Relaxed structures from a DFT study of C on N's site next to O on N's site in BN (F-43m)

They can include metastable forms, forms that only their symmetry keeps from distorting, and reference structures, such as a clean host or a free molecule. Many lattices were held, and may come from another functional. Learned potentials proposed many of the starting structures, and made any amorphous part.

A supercell with the defect (108 B, 1 C, 106 N and 1 O atoms), relaxed in r2SCAN:
216
Lattice="0 10.8294 0 -10.8294 0 0 0 0 10.8294" pbc="T T T"
B -7.227 0.004 0.007
B 0 0 0
B -9.027 1.807 0.002
B -5.419 1.809 0.004
B -1.805 1.805 -0.001
B -7.221 3.611 0.001
B -3.609 3.611 0
B 0 3.61 0
B -9.025 5.415 0
B -5.414 5.414 0
B -1.804 5.412 0.002
B -10.828 7.219 0
B -7.22 7.22 0
B -3.605 7.212 0.007
B -9.025 9.026 0.001
B -5.414 9.025 0.008
B -1.799 9.019 0.004
B -3.611 10.827 0.004
N -9.927 0.903 0.902
N -6.319 0.903 0.902
N -2.71 0.9 0.898
N -8.122 2.708 0.902
N -4.514 2.706 0.9
N -0.903 2.707 0.901
N -9.926 4.512 0.902
N -6.318 4.513 0.902
N -2.708 4.511 0.901
N -8.121 6.317 0.901
N -4.513 6.317 0.902
N -0.901 6.315 0.902
N -9.925 8.121 0.901
N -6.317 8.123 0.9
N -2.707 8.121 0.902
N -8.121 9.927 0.901
N -4.513 9.927 0.902
N -0.904 9.926 0.9
B -9.025 0 1.805
B -5.416 0.002 1.807
B -1.805 -0.001 1.807
B -7.221 1.807 1.807
B -3.611 1.806 1.804
B -0.001 1.804 1.805
B -9.025 3.61 1.805
B -5.416 3.611 1.805
B -1.805 3.61 1.804
B -7.22 5.415 1.805
B -3.608 5.413 1.805
B 0.001 5.414 1.805
B -9.024 7.219 1.805
B -5.413 7.22 1.806
B -1.802 7.217 1.807
B -7.221 9.026 1.805
B -3.608 9.024 1.81
B 0.001 9.023 1.805
N -8.122 0.903 2.707
N -4.515 0.905 2.703
N -0.902 0.903 2.703
N -9.927 2.707 2.707
N -6.318 2.708 2.707
N -2.708 2.712 2.701
N -8.122 4.512 2.707
N -4.513 4.513 2.706
N -0.902 4.512 2.705
N -9.926 6.316 2.706
N -6.317 6.317 2.706
N -2.707 6.313 2.703
N -8.121 8.121 2.705
N -4.514 8.121 2.705
N -0.901 8.12 2.704
N -9.923 9.927 2.703
N -6.322 9.927 2.703
N -2.708 9.927 2.707
B -7.22 0 3.609
B -3.609 0.002 3.612
B -9.025 1.804 3.61
B -5.414 1.806 3.608
B -1.807 1.807 3.606
B -7.22 3.61 3.61
B -3.609 3.612 3.607
B 0 3.61 3.609
B -9.025 5.414 3.609
B -5.415 5.415 3.61
B -1.803 5.415 3.609
B -7.22 7.219 3.608
B -3.605 7.22 3.61
B 0 7.219 3.609
B -9.025 9.023 3.608
B -5.415 9.029 3.607
B -1.804 9.024 3.615
B 0.001 10.825 3.609
N -9.923 0.903 4.511
N -6.318 0.902 4.514
N -2.707 0.919 4.496
N -8.121 2.707 4.512
N -4.514 2.711 4.51
N -0.9 2.711 4.51
N -9.925 4.512 4.511
N -6.318 4.512 4.512
N -2.707 4.514 4.511
N -8.122 6.315 4.511
N -4.514 6.316 4.513
N -0.901 6.315 4.511
N -9.924 8.12 4.51
N -6.32 8.12 4.511
N -2.71 8.11 4.5
N -8.12 9.926 4.513
N -4.527 9.928 4.497
N -0.889 9.927 4.499
B -9.027 -0.001 5.415
B -10.826 1.807 5.417
B -7.219 1.805 5.414
B -3.603 1.811 5.402
B -9.024 3.61 5.414
B -5.414 3.611 5.413
B -1.802 3.612 5.412
B -7.222 5.412 5.413
B -3.609 5.418 5.414
B 0.001 5.415 5.413
B -9.027 7.218 5.412
B -5.42 7.214 5.413
B -1.804 7.227 5.414
B -7.224 9.019 5.409
B -3.604 9.035 5.414
B -0.006 9.024 5.413
B -5.405 10.828 5.407
B -1.805 10.827 5.415
N -8.118 0.9 6.319
N -4.521 0.915 6.322
N -0.886 0.919 6.316
N -9.921 2.712 6.317
N -6.319 2.708 6.319
N -2.705 2.711 6.315
N -8.121 4.511 6.317
N -4.513 4.513 6.317
N -0.902 4.514 6.317
N -9.923 6.313 6.317
N -6.323 6.312 6.317
N -2.71 6.32 6.319
N -8.122 8.121 6.317
N -4.53 8.113 6.325
N -0.891 8.11 6.319
N -9.927 9.927 6.317
N -6.31 9.924 6.325
C -2.711 9.926 6.32
B -3.534 0.07 7.143
B -0.003 0.002 7.219
B -9.024 1.806 7.22
B -5.412 1.813 7.217
B -1.792 1.811 7.212
B -10.827 3.612 7.218
B -7.22 3.611 7.219
B -3.608 3.612 7.217
B -9.025 5.413 7.217
B -5.416 5.412 7.219
B -1.805 5.418 7.219
B -7.227 7.212 7.215
B -3.613 7.219 7.222
B 0 7.22 7.214
B -9.03 9.024 7.218
B -5.454 8.978 7.18
B -1.804 9.035 7.214
B -7.223 10.827 7.221
N -9.923 0.905 8.124
N -6.312 0.895 8.126
N -2.712 0.915 8.131
N -8.12 2.706 8.123
N -4.513 2.71 8.123
N -0.9 2.711 8.123
N -9.926 4.513 8.123
N -6.318 4.512 8.123
N -2.708 4.513 8.122
N -8.122 6.317 8.122
N -4.515 6.313 8.125
N -0.903 6.316 8.124
N -9.925 8.121 8.123
N -6.317 8.123 8.122
N -2.715 8.113 8.14
N -8.122 9.927 8.123
N -0.888 9.928 8.136
O -4.548 9.913 8.158
B -9.027 0.002 9.026
B -7.224 1.809 9.029
B -3.607 1.813 9.022
B 0.001 1.806 9.024
B -9.025 3.611 9.025
B -5.415 3.612 9.024
B -1.804 3.611 9.024
B -7.22 5.414 9.024
B -3.609 5.412 9.026
B 0 5.415 9.024
B -9.026 7.22 9.023
B -5.414 7.211 9.023
B -1.804 7.214 9.029
B -10.827 9.029 9.025
B -7.228 9.025 9.024
B -1.797 10.828 9.015
B -5.455 0.029 9.064
B -3.571 8.978 9.063
N -8.122 0.903 9.928
N -4.516 0.895 9.921
N -0.904 0.902 9.927
N -9.927 2.708 9.928
N -6.318 2.707 9.927
N -2.71 2.708 9.928
N -8.122 4.513 9.927
N -4.513 4.512 9.928
N -0.902 4.512 9.927
N -9.926 6.317 9.927
N -6.317 6.318 9.926
N -2.707 6.312 9.932
N -8.12 8.123 9.926
N -4.513 8.123 9.926
N -0.902 8.12 9.929
N -9.923 9.927 9.931
N -6.318 9.928 9.927
N -2.716 9.924 9.919
